Relaxed structures from a DFT study of one Ne atom on free-standing pristine monolayer 1H-MoS2

They can include metastable forms, forms that only their symmetry keeps from distorting, and reference structures, such as a clean host or a free molecule. Many lattices were held, and may come from another functional. Learned potentials proposed many of the starting structures, and made any amorphous part.

A sheet (27 Mo, 1 Ne and 54 S atoms), relaxed in r2SCAN+rVV10:
82
Lattice="14.2902 8.2505 0 -14.2902 8.2505 0 0 0 17" pbc="T T F"
S -1.587 0.916 5.476
S 1.588 0.915 5.477
S -6.351 3.667 5.477
S -3.176 3.667 5.477
S 0 3.667 5.477
S 3.176 3.666 5.477
S 6.351 3.667 5.477
S -11.115 6.418 5.477
S -7.94 6.418 5.477
S -4.764 6.417 5.478
S -1.588 6.417 5.477
S 1.588 6.417 5.477
S 4.764 6.417 5.477
S 7.939 6.417 5.477
S 11.115 6.417 5.477
S -9.527 9.167 5.478
S -6.351 9.167 5.478
S -3.176 9.167 5.478
S 0 9.167 5.477
S 3.175 9.167 5.477
S 6.351 9.167 5.477
S 9.527 9.167 5.477
S -4.763 11.917 5.477
S -1.587 11.918 5.477
S 1.587 11.917 5.477
S 4.763 11.918 5.477
S 0.001 14.669 5.477
Mo -3.175 1.833 7.036
Mo 0 1.833 7.036
Mo 3.176 1.833 7.037
Mo -7.94 4.584 7.037
Mo -4.764 4.583 7.037
Mo -1.588 4.583 7.036
Mo 1.588 4.583 7.036
Mo 4.764 4.583 7.037
Mo 7.939 4.584 7.037
Mo -12.703 7.334 7.037
Mo -9.527 7.334 7.037
Mo -6.351 7.334 7.037
Mo -3.175 7.334 7.037
Mo 0 7.333 7.036
Mo 3.176 7.334 7.036
Mo 6.352 7.334 7.036
Mo 9.527 7.334 7.037
Mo 12.703 7.334 7.036
Mo -7.939 10.084 7.037
Mo -4.763 10.084 7.037
Mo -1.587 10.084 7.037
Mo 1.588 10.084 7.036
Mo 4.763 10.084 7.036
Mo 7.939 10.084 7.036
Mo -3.175 12.834 7.037
Mo 0 12.835 7.036
Mo 3.175 12.834 7.036
S -1.587 0.916 8.596
S 1.587 0.916 8.595
S -6.352 3.667 8.596
S -3.176 3.667 8.596
S 0 3.666 8.596
S 3.176 3.666 8.596
S 6.351 3.667 8.597
S -11.115 6.417 8.595
S -7.94 6.417 8.596
S -4.763 6.417 8.596
S -1.588 6.417 8.596
S 1.588 6.417 8.596
S 4.763 6.417 8.596
S 7.939 6.417 8.596
S 11.115 6.418 8.596
S -9.528 9.167 8.597
S -6.351 9.167 8.596
S -3.175 9.167 8.596
S 0 9.167 8.596
S 3.176 9.167 8.596
S 6.351 9.167 8.596
S 9.527 9.168 8.596
S -4.763 11.918 8.597
S -1.587 11.918 8.596
S 1.588 11.918 8.596
S 4.763 11.918 8.596
S 0 14.668 8.596
Ne -12.702 7.333 11.524

A sheet (27 Mo, 1 Ne and 54 S atoms), relaxed in r2SCAN+rVV10:
82
Lattice="14.2902 8.2505 0 -14.2902 8.2505 0 0 0 17" pbc="T T F"
S -1.588 0.916 5.467
S 1.586 0.916 5.468
S -6.353 3.667 5.467
S -3.177 3.667 5.467
S -0.001 3.667 5.468
S 3.174 3.667 5.468
S 6.35 3.667 5.467
S -11.116 6.417 5.469
S -7.94 6.417 5.468
S -4.764 6.417 5.468
S -1.589 6.417 5.468
S 1.587 6.417 5.468
S 4.762 6.417 5.468
S 7.938 6.417 5.467
S 11.114 6.417 5.468
S -9.528 9.167 5.468
S -6.352 9.167 5.468
S -3.177 9.168 5.468
S -0.001 9.167 5.468
S 3.174 9.168 5.468
S 6.35 9.168 5.468
S 9.525 9.167 5.467
S -4.764 11.918 5.468
S -1.589 11.918 5.468
S 1.587 11.918 5.468
S 4.762 11.918 5.468
S -0.001 14.669 5.468
Mo -3.177 1.834 7.026
Mo -0.001 1.833 7.027
Mo 3.174 1.833 7.027
Mo -7.94 4.584 7.027
Mo -4.764 4.584 7.027
Mo -1.589 4.584 7.027
Mo 1.587 4.583 7.027
Mo 4.762 4.583 7.027
Mo 7.938 4.584 7.027
Mo -12.704 7.334 7.028
Mo -9.528 7.334 7.028
Mo -6.352 7.334 7.027
Mo -3.177 7.334 7.027
Mo -0.001 7.334 7.027
Mo 3.174 7.334 7.027
Mo 6.35 7.334 7.027
Mo 9.526 7.334 7.027
Mo 12.701 7.334 7.027
Mo -7.94 10.084 7.027
Mo -4.764 10.084 7.027
Mo -1.588 10.084 7.027
Mo 1.587 10.084 7.027
Mo 4.762 10.084 7.027
Mo 7.938 10.084 7.026
Mo -3.176 12.834 7.027
Mo -0.001 12.835 7.027
Mo 3.174 12.834 7.028
S -1.59 0.917 8.585
S 1.587 0.917 8.587
S -6.352 3.667 8.587
S -3.177 3.667 8.586
S -0.001 3.667 8.587
S 3.175 3.667 8.587
S 6.35 3.667 8.587
S -11.116 6.417 8.588
S -7.94 6.417 8.587
S -4.764 6.417 8.586
S -1.589 6.417 8.587
S 1.587 6.417 8.587
S 4.762 6.417 8.586
S 7.938 6.417 8.586
S 11.114 6.418 8.587
S -9.528 9.168 8.587
S -6.352 9.168 8.586
S -3.177 9.168 8.586
S -0.001 9.167 8.587
S 3.174 9.167 8.586
S 6.35 9.167 8.586
S 9.526 9.168 8.586
S -4.764 11.918 8.587
S -1.589 11.918 8.587
S 1.586 11.918 8.587
S 4.763 11.918 8.587
S -0.001 14.668 8.587
Ne -0.096 0.135 11.533

A sheet (27 Mo, 1 Ne and 54 S atoms), relaxed in r2SCAN+rVV10:
82
Lattice="14.2902 8.2505 0 -14.2902 8.2505 0 0 0 17" pbc="T T F"
S -1.688 0.975 6.938
S 1.688 0.975 6.938
S -6.338 3.659 6.945
S -3.185 3.7 6.946
S 3.185 3.7 6.945
S 6.338 3.659 6.945
S 0 3.814 6.897
S -10.988 6.344 6.897
S 10.988 6.344 6.897
S -7.893 6.399 6.941
S -4.755 6.425 6.942
S 4.755 6.425 6.942
S 7.893 6.399 6.941
S -1.595 6.466 6.941
S 1.595 6.466 6.941
S -9.493 9.159 6.945
S -6.349 9.156 6.942
S -3.187 9.171 6.942
S 0 9.182 6.945
S 3.187 9.171 6.942
S 6.349 9.156 6.942
S 9.493 9.159 6.946
S -4.802 11.887 6.941
S -1.612 11.893 6.945
S 1.612 11.893 6.945
S 4.802 11.887 6.941
S 0 14.552 6.938
Ne 0 0 8.474
Mo -3.235 1.868 8.501
Mo 3.235 1.868 8.501
Mo 0 2.107 8.495
Mo -7.913 4.569 8.507
Mo -4.762 4.6 8.507
Mo -1.585 4.648 8.503
Mo 1.586 4.648 8.503
Mo 4.762 4.6 8.506
Mo 7.913 4.569 8.506
Mo -12.466 7.197 8.495
Mo 12.466 7.197 8.495
Mo -9.472 7.3 8.503
Mo -6.332 7.33 8.508
Mo 6.332 7.33 8.508
Mo 9.472 7.3 8.503
Mo -3.181 7.352 8.508
Mo 0 7.364 8.506
Mo 3.182 7.352 8.507
Mo -7.925 10.074 8.506
Mo -4.776 10.07 8.508
Mo -1.603 10.077 8.506
Mo 1.603 10.077 8.506
Mo 4.776 10.07 8.508
Mo 7.925 10.075 8.507
Mo -3.232 12.804 8.503
Mo 0 12.765 8.501
Mo 3.232 12.804 8.503
S -1.676 0.968 10.049
S 1.676 0.968 10.049
S 0 14.565 10.049
S -6.338 3.659 10.069
S -3.182 3.696 10.062
S 3.182 3.696 10.062
S 6.338 3.659 10.068
S 0 3.805 10.103
S -10.995 6.348 10.103
S 10.995 6.348 10.103
S -7.897 6.4 10.071
S -4.754 6.424 10.074
S 4.755 6.423 10.073
S 7.897 6.4 10.071
S -1.593 6.462 10.071
S 1.594 6.462 10.071
S -9.499 9.158 10.062
S -6.35 9.157 10.073
S -3.185 9.172 10.073
S 0 9.183 10.068
S 3.186 9.172 10.073
S 6.35 9.156 10.074
S 9.499 9.158 10.062
S -4.799 11.89 10.071
S -1.61 11.898 10.062
S 1.61 11.898 10.062
S 4.799 11.89 10.071

A sheet (27 Mo, 1 Ne and 54 S atoms), relaxed in r2SCAN+rVV10:
82
Lattice="14.2902 8.2505 0 -14.2902 8.2505 0 0 0 17" pbc="T T F"
Ne -0.033 0.036 5.492
S -1.589 0.918 8.388
S 1.588 0.918 8.387
S -6.351 3.667 8.389
S -3.176 3.667 8.389
S -0.001 3.668 8.388
S 3.175 3.667 8.389
S 6.35 3.667 8.389
S -11.115 6.417 8.387
S -7.939 6.417 8.389
S -4.764 6.418 8.389
S -1.588 6.418 8.389
S 1.587 6.418 8.389
S 4.763 6.418 8.389
S 7.938 6.417 8.389
S 11.114 6.417 8.387
S -9.528 9.168 8.389
S -6.352 9.168 8.389
S -3.176 9.168 8.389
S -0.001 9.168 8.388
S 3.175 9.168 8.389
S 6.351 9.168 8.389
S 9.527 9.168 8.389
S -4.764 11.918 8.389
S -1.588 11.918 8.389
S 1.587 11.918 8.389
S 4.763 11.918 8.389
S 0 14.668 8.387
Mo -3.176 1.834 9.948
Mo -0.001 1.834 9.947
Mo 3.175 1.834 9.948
Mo -7.939 4.584 9.948
Mo -4.764 4.584 9.948
Mo -1.588 4.585 9.948
Mo 1.587 4.585 9.948
Mo 4.763 4.584 9.948
Mo 7.938 4.584 9.948
Mo -12.703 7.335 9.947
Mo -9.527 7.334 9.948
Mo -6.352 7.334 9.948
Mo -3.176 7.334 9.948
Mo -0.001 7.335 9.948
Mo 3.175 7.334 9.948
Mo 6.351 7.334 9.948
Mo 9.526 7.334 9.948
Mo 12.702 7.335 9.947
Mo -7.94 10.084 9.948
Mo -4.764 10.085 9.948
Mo -1.588 10.085 9.948
Mo 1.587 10.085 9.948
Mo 4.763 10.085 9.948
Mo 7.939 10.084 9.948
Mo -3.176 12.835 9.948
Mo -0.001 12.835 9.948
Mo 3.175 12.835 9.948
S -1.587 0.916 11.507
S 1.586 0.916 11.507
S -6.351 3.667 11.508
S -3.176 3.667 11.508
S -0.001 3.667 11.507
S 3.175 3.667 11.507
S 6.35 3.667 11.508
S -11.116 6.418 11.507
S -7.94 6.418 11.508
S -4.764 6.418 11.508
S -1.588 6.418 11.508
S 1.587 6.418 11.508
S 4.763 6.418 11.507
S 7.938 6.417 11.507
S 11.115 6.418 11.507
S -9.528 9.167 11.507
S -6.352 9.168 11.507
S -3.176 9.168 11.507
S -0.001 9.168 11.508
S 3.175 9.168 11.507
S 6.351 9.168 11.508
S 9.527 9.167 11.508
S -4.764 11.918 11.507
S -1.588 11.919 11.507
S 1.587 11.919 11.507
S 4.763 11.918 11.508
S 0 14.67 11.507
